Relaxed surfaces of Hg2CdCuGaTe5 (C2221)

Miller indices refer to the conventional cell with roughly a = 6.3 Å, b = 31.9 Å, c = 6.3 Å. A slab's termination, or an adsorbate's site, needn't be the most stable one. Unless it was free, the lattice is the bulk crystal's, which may come from another functional.

A (010) slab (2 Cd, 2 Cu, 2 Ga, 4 Hg and 10 Te atoms), relaxed in r2SCAN+rVV10:
20
Lattice="6.2666 0 0 0 6.2671 0 0 0 30.3198" pbc="T T F"
Hg 1.567 0 8.496
Te 5.965 1.811 8.803
Te 3.435 4.456 8.803
Cu 1.567 3.134 10.18
Ga 4.7 0 10.35
Te 3.018 1.553 11.714
Te 0.115 4.714 11.714
Hg 4.7 3.134 13.304
Cd 1.567 0 13.569
Te 0 1.658 15.16
Te 3.133 4.609 15.16
Cd 4.7 0 16.75
Hg 1.567 3.134 17.016
Te 3.249 1.553 18.606
Te 6.151 4.714 18.606
Ga 1.567 0 19.97
Cu 4.7 3.134 20.14
Te 0.302 1.811 21.517
Te 2.831 4.456 21.517
Hg 4.7 0 21.824

A (010) slab (2 Cd, 2 Cu, 2 Ga, 4 Hg and 10 Te atoms), relaxed in r2SCAN+rVV10 with the first 8 atoms held:
20
Lattice="6.2666 0 0 0 6.2671 0 0 0 28.6457" pbc="T T F"
Te 0.05 1.554 11.749
Te 3.083 4.714 11.749
Hg 4.7 0 13.437
Cd 1.567 3.134 13.523
Te 3.133 1.538 15.2
Te 0 4.729 15.2
Cd 4.7 3.134 16.877
Hg 1.567 0 16.963
Hg 4.7 0 5.485
Hg 1.567 3.134 8.488
Te 3.421 1.32 8.838
Te 5.979 4.947 8.838
Cu 1.567 0 10.236
Ga 4.7 3.134 10.366
Te 6.144 1.601 18.653
Te 3.256 4.666 18.653
Cu 4.7 0 20.135
Ga 1.567 3.134 20.069
Te 2.607 1.001 21.496
Te 0.527 5.266 21.496

A (150) slab (6 Cd, 6 Cu, 6 Ga, 12 Hg and 30 Te atoms), relaxed in r2SCAN+rVV10:
60
Lattice="6.2666 0 0 0 22.3794 0 0 0 25.9053" pbc="T T F"
Te 0.246 0.795 6.848
Te 6.165 5.587 6.929
Te 0.215 14.343 7.194
Te 6.133 10.18 7.314
Te 6.02 19.037 7.346
Cd 1.19 3.233 7.733
Cu 1.155 21.073 7.923
Hg 1.174 7.775 7.966
Ga 1.252 12.166 8.114
Hg 1.226 16.863 8.08
Hg 4.88 0.914 9.032
Cd 4.821 5.566 9.39
Hg 4.768 14.54 9.434
Cu 4.834 10.013 9.542
Te 3.146 21.083 9.491
Te 3.266 3.246 9.576
Ga 4.77 19.01 9.637
Te 3.294 12.115 9.675
Te 3.277 7.948 9.753
Te 3.237 16.819 9.946
Te 0.106 9.962 11.634
Te 6.219 1.12 11.657
Te 0.157 18.843 11.727
Te 0.035 5.701 11.836
Hg 1.645 3.323 11.935
Ga 1.653 7.791 11.867
Te 0.059 14.662 11.889
Cd 1.634 21.283 11.87
Hg 1.599 12.335 12.023
Cu 1.628 16.711 11.99
Cu 4.761 5.668 13.915
Hg 4.732 10.044 13.882
Cd 4.767 1.096 14.035
Te 3.192 7.718 14.017
Ga 4.786 14.588 14.038
Hg 4.778 19.057 13.971
Te 3.168 16.679 14.069
Te 3.29 3.536 14.178
Te 3.086 21.259 14.248
Te 3.24 12.417 14.272
Te 0.103 5.561 15.959
Te 0.16 10.264 16.23
Te 0.144 14.431 16.152
Ga 1.637 3.37 16.268
Te 0.132 19.133 16.329
Te 0.013 1.297 16.415
Cu 1.701 12.366 16.363
Hg 1.634 7.84 16.471
Cd 1.688 16.813 16.515
Hg 1.746 21.466 16.873
Hg 4.359 5.517 17.826
Ga 4.386 10.214 17.791
Hg 4.308 14.605 17.94
Cu 4.289 1.306 17.982
Cd 4.323 19.146 18.172
Te 2.886 3.343 18.56
Te 2.999 12.199 18.591
Te 3.348 8.036 18.711
Te 3.031 16.792 18.976
Te 3.38 21.584 19.057

A (101) slab (10 Cd, 10 Cu, 10 Ga, 20 Hg and 50 Te atoms), relaxed in r2SCAN+rVV10:
100
Lattice="8.8626 0 0 0 31.96 0 0 0 23.3319" pbc="T T F"
Te 3.289 3.528 6.937
Te 7.748 3.516 6.949
Te 3.313 15.79 6.885
Te 7.732 15.953 6.925
Te 3.332 9.714 6.957
Te 7.757 9.698 6.965
Te 7.774 22.1 6.995
Te 3.376 28.43 6.979
Te 3.335 22.278 7.331
Te 7.753 28.507 7.28
Cu 1.087 4.517 7.782
Ga 5.522 4.562 7.776
Cu 5.547 10.692 7.775
Ga 1.11 10.78 7.795
Cd 1.161 17.237 7.784
Hg 5.436 17.281 7.78
Hg 1.273 29.895 7.804
Hg 0.925 23.641 7.91
Hg 5.748 23.629 7.903
Cd 5.444 29.94 7.884
Hg 7.691 14.427 9.245
Cd 7.761 1.931 9.275
Hg 3.228 2.038 9.314
Hg 3.323 8.193 9.316
Hg 7.75 8.19 9.334
Cd 3.33 14.374 9.307
Cu 7.767 20.961 9.295
Cu 3.362 27.385 9.322
Te 1.095 0.182 9.388
Te 5.484 0.259 9.418
Te 1.108 6.414 9.447
Te 5.528 12.61 9.424
Te 1.056 19.461 9.427
Te 5.614 19.457 9.459
Ga 3.334 20.85 9.503
Te 5.487 25.842 9.502
Te 1.209 25.859 9.499
Ga 7.774 27.211 9.548
Te 5.531 6.419 9.574
Te 1.079 12.663 9.568
Te 7.759 22.247 11.549
Te 7.742 3.546 11.629
Te 3.324 28.702 11.561
Te 3.336 3.546 11.703
Cu 5.539 4.921 11.666
Ga 1.108 5.026 11.666
Te 3.306 9.797 11.659
Te 7.772 9.797 11.673
Cu 1.108 11.172 11.666
Ga 5.539 11.251 11.666
Te 3.313 15.968 11.662
Te 7.765 15.968 11.67
Hg 1.108 17.734 11.666
Cd 5.539 17.686 11.666
Hg 1.108 24.021 11.666
Hg 5.539 24.002 11.666
Cd 1.108 30.478 11.666
Hg 5.539 30.502 11.666
Te 3.319 22.247 11.783
Te 7.754 28.702 11.771
Te 5.547 6.419 13.758
Te 1.136 12.663 13.764
Ga 7.744 20.85 13.829
Te 5.591 25.842 13.83
Te 1.006 25.859 13.833
Ga 3.305 27.211 13.784
Te 1.121 0.182 13.944
Te 5.594 0.259 13.914
Te 1.107 6.414 13.885
Te 5.55 12.61 13.908
Te 1.16 19.461 13.905
Te 5.464 19.457 13.873
Hg 7.85 2.038 14.017
Hg 3.328 8.19 13.997
Hg 7.755 8.193 14.016
Cd 7.748 14.374 14.025
Cu 3.311 20.961 14.037
Cu 7.716 27.385 14.01
Cd 3.318 1.931 14.057
Hg 3.387 14.427 14.087
Hg 1.291 23.641 15.422
Hg 5.33 23.629 15.429
Cd 5.634 29.94 15.448
Cu 1.128 4.517 15.55
Ga 1.106 10.78 15.537
Cd 1.055 17.237 15.548
Hg 0.942 29.895 15.528
Ga 5.556 4.562 15.555
Cu 5.531 10.692 15.557
Hg 5.642 17.281 15.552
Te 7.743 22.278 16.001
Te 3.325 28.507 16.052
Te 3.304 22.1 16.337
Te 3.33 3.516 16.383
Te 7.789 3.528 16.395
Te 3.321 9.698 16.367
Te 7.746 9.714 16.375
Te 7.765 15.79 16.447
Te 3.347 15.953 16.407
Te 7.703 28.43 16.353

A (051) slab (10 Cd, 10 Cu, 10 Ga, 20 Hg and 50 Te atoms), relaxed in r2SCAN+rVV10:
100
Lattice="6.2671 0 0 0 44.757 0 0 0 23.7575" pbc="T T F"
Te 4.81 9.112 6.979
Te 4.606 17.924 6.956
Te 4.79 22.771 7.019
Te 4.626 40.266 6.98
Te 4.884 0.249 7.138
Te 4.508 13.241 7.34
Te 4.889 31.522 7.294
Te 4.596 4.433 7.391
Te 4.544 35.645 7.394
Te 4.388 26.834 7.482
Hg 5.796 20.326 7.698
Hg 5.821 15.642 7.845
Hg 5.972 6.863 7.941
Cu 5.845 11.191 7.944
Cd 5.958 42.514 7.862
Cd 5.868 37.99 7.982
Ga 5.953 2.414 8.084
Cu 5.802 24.816 8.054
Hg 5.909 28.973 8.155
Ga 5.972 33.663 8.196
Cd 3.309 22.568 9.348
Hg 3.194 0.123 9.448
Hg 3.512 9.171 9.414
Te 1.617 11.262 9.437
Cd 3.279 17.887 9.43
Ga 3.148 13.427 9.547
Te 1.693 20.207 9.494
Hg 3.495 40.071 9.54
Te 1.759 2.534 9.615
Cu 3.33 4.652 9.636
Te 1.554 24.796 9.569
Hg 3.258 31.277 9.596
Te 1.815 42.453 9.604
Te 1.812 6.72 9.738
Te 1.616 15.577 9.706
Te 1.746 33.733 9.745
Cu 3.292 35.825 9.662
Ga 3.186 26.85 9.815
Te 1.708 37.879 9.76
Te 1.64 29.05 10.011
Te 4.845 4.63 11.75
Hg 0.021 11.233 11.72
Te 4.737 13.545 11.719
Cu 0.013 15.627 11.73
Ga 0.196 6.787 11.808
Te 4.81 17.75 11.831
Hg 0.099 20.196 11.79
Te 4.774 35.929 11.797
Cd 0.126 42.486 11.838
Te 4.747 0 11.879
Cd 0.126 2.271 11.919
Te 4.625 22.378 11.879
Te 4.81 27.007 11.926
Ga 0.196 37.97 11.95
Te 4.774 8.828 11.96
Hg 0.099 24.561 11.967
Cu 0.013 29.13 12.028
Te 4.737 31.212 12.039
Hg 0.021 33.524 12.038
Te 4.845 40.127 12.008
Te 1.64 15.707 13.747
Ga 3.186 17.907 13.943
Te 1.708 6.878 13.997
Te 1.746 11.024 14.013
Te 1.812 38.037 14.019
Cu 3.292 8.932 14.095
Te 1.616 29.18 14.052
Cu 3.33 40.105 14.122
Te 1.759 42.223 14.143
Te 1.815 2.304 14.154
Hg 3.495 4.686 14.217
Hg 3.258 13.48 14.162
Te 1.554 19.961 14.189
Ga 3.148 31.33 14.211
Te 1.693 24.55 14.263
Cd 3.279 26.87 14.328
Te 1.617 33.495 14.32
Hg 3.512 35.586 14.343
Hg 3.194 44.634 14.309
Cd 3.309 22.189 14.41
Ga 5.972 11.094 15.561
Hg 5.909 15.784 15.603
Cu 5.802 19.941 15.704
Ga 5.953 42.343 15.673
Cd 5.868 6.767 15.776
Cu 5.845 33.566 15.814
Hg 5.972 37.894 15.817
Cd 5.958 2.242 15.895
Hg 5.821 29.115 15.912
Hg 5.796 24.431 16.059
Te 4.388 17.923 16.275
Te 4.544 9.112 16.363
Te 4.508 31.516 16.417
Te 4.596 40.324 16.367
Te 4.889 13.235 16.464
Te 4.884 44.508 16.62
Te 4.79 21.986 16.739
Te 4.626 4.491 16.777
Te 4.606 26.833 16.802
Te 4.81 35.645 16.778

A (170) slab (6 Cd, 6 Cu, 6 Ga, 12 Hg and 30 Te atoms), relaxed in r2SCAN+rVV10 with the first 28 atoms held:
60
Lattice="6.2666 0 0 0 27.1384 0 0 0 27.2634" pbc="T T F"
Cd 4.7 6.053 11.297
Te 0.018 19.684 11.323
Cu 1.567 21.744 11.548
Te 3.183 8.374 11.8
Te 0.05 23.83 11.773
Cu 4.7 10.46 12.025
Te 3.151 12.52 12.25
Cd 1.567 26.151 12.276
Te 0 1.289 12.692
Hg 4.7 14.824 12.693
Hg 1.567 3.571 13.212
Te 3.115 17.096 13.209
Ga 4.7 19.217 13.402
Te 3.083 21.318 13.603
Te 6.217 5.82 13.661
Ga 1.567 7.921 13.862
Te 6.248 10.043 14.055
Hg 4.7 23.568 14.052
Hg 1.567 12.315 14.571
Te 3.133 25.849 14.571
Cd 4.7 0.988 14.987
Te 0.018 14.618 15.013
Cu 1.567 16.678 15.239
Te 3.183 3.309 15.49
Te 0.05 18.764 15.463
Cu 4.7 5.395 15.715
Te 3.151 7.455 15.94
Cd 1.567 21.085 15.966
Te 5.816 24.85 7.519
Te 0.087 1.83 7.825
Hg 1.448 23.207 8.3
Cu 1.018 26.711 8.486
Te 5.97 6.42 8.769
Cd 1.106 4.024 9.132
Te 3.332 21.884 9.575
Te 5.966 10.839 9.775
Ga 4.569 24.238 9.796
Te 3.076 26.428 9.942
Hg 1.096 8.364 10.021
Hg 4.957 1.475 10.157
Te 6.192 14.967 10.22
Ga 1.046 12.721 10.767
Te 3.209 3.72 10.91
Hg 1.06 17.195 11.339
Hg 4.194 9.943 15.924
Te 0.075 23.419 16.353
Ga 4.18 14.417 16.496
Te 3.058 12.172 17.043
Hg 1.823 25.664 17.106
Hg 4.229 18.774 17.242
Te 6.209 0.711 17.321
Ga 1.436 2.9 17.467
Te 2.832 16.299 17.488
Te 0.199 5.255 17.688
Cd 4.239 23.114 18.131
Te 2.836 20.718 18.495
Cu 4.151 0.428 18.778
Hg 4.581 3.932 18.963
Te 3.22 25.308 19.438
Te 2.683 2.288 19.744

A (041) slab (6 Cd, 6 Cu, 6 Ga, 12 Hg and 30 Te atoms), relaxed in r2SCAN+rVV10 with the first 25 atoms held:
60
Lattice="6.2671 0 0 -3.1335 20.3086 0 0 0 28.8153" pbc="T T F"
Te 4.666 4.933 11.439
Hg 0 7.238 11.599
Te 4.735 9.597 11.763
Cu 0 11.65 12.121
Te -1.554 13.695 12.444
Hg 0 16.021 12.675
Te -1.538 18.375 12.82
Hg 3.134 0.421 12.964
Te 1.58 2.746 13.195
Cu 3.134 4.791 13.518
Te 1.601 6.845 13.876
Hg 3.134 9.203 14.04
Te 1.533 11.508 14.2
Ga 3.134 13.592 14.58
Te 1.554 15.691 14.988
Cd 3.134 18.022 15.087
Te 4.672 0 15.285
Cd 0 2.286 15.483
Te 4.687 4.618 15.582
Ga 0 6.717 15.99
Te 4.666 8.801 16.37
Hg 0 11.105 16.53
Te -1.533 13.464 16.694
Cu 0 15.517 17.052
Te -1.554 17.563 17.375
Te 4.342 9.908 7.34
Te -1.694 14.426 7.561
Te -1.577 19.123 8.023
Cu -0.14 8.561 8.247
Hg -0.426 12.11 8.257
Hg -0.453 16.701 8.57
Te 1.093 2.796 8.706
Cu 2.566 0.786 9.185
Te 1.733 7.486 9.348
Hg 2.747 4.688 9.567
Ga 3.133 9.709 9.653
Cd 3.251 14.147 10.016
Te 1.585 11.824 10.109
Te 1.633 16.406 10.392
Cd 3.292 18.731 10.386
Te 4.637 0.664 10.636
Ga -0.068 2.743 11.08
Te 1.677 1.919 17.696
Hg 0.118 19.786 17.698
Hg 3.302 4.222 18.033
Te 1.615 6.566 18.088
Cu 3.199 8.586 18.5
Te 1.706 10.706 18.745
Te 1.611 15.429 19.033
Hg 3.213 13.151 19.106
Cd 5.867 1.742 19.495
Ga 3.201 17.57 19.591
Cd -0.489 6.244 19.841
Te 1.561 19.596 20.066
Ga -0.384 10.585 20.238
Te 4.499 3.919 20.553
Te 4.476 8.511 20.759
Hg -0.397 15.276 20.884
Te -1.436 12.631 21.366
Te -1.942 17.241 21.856
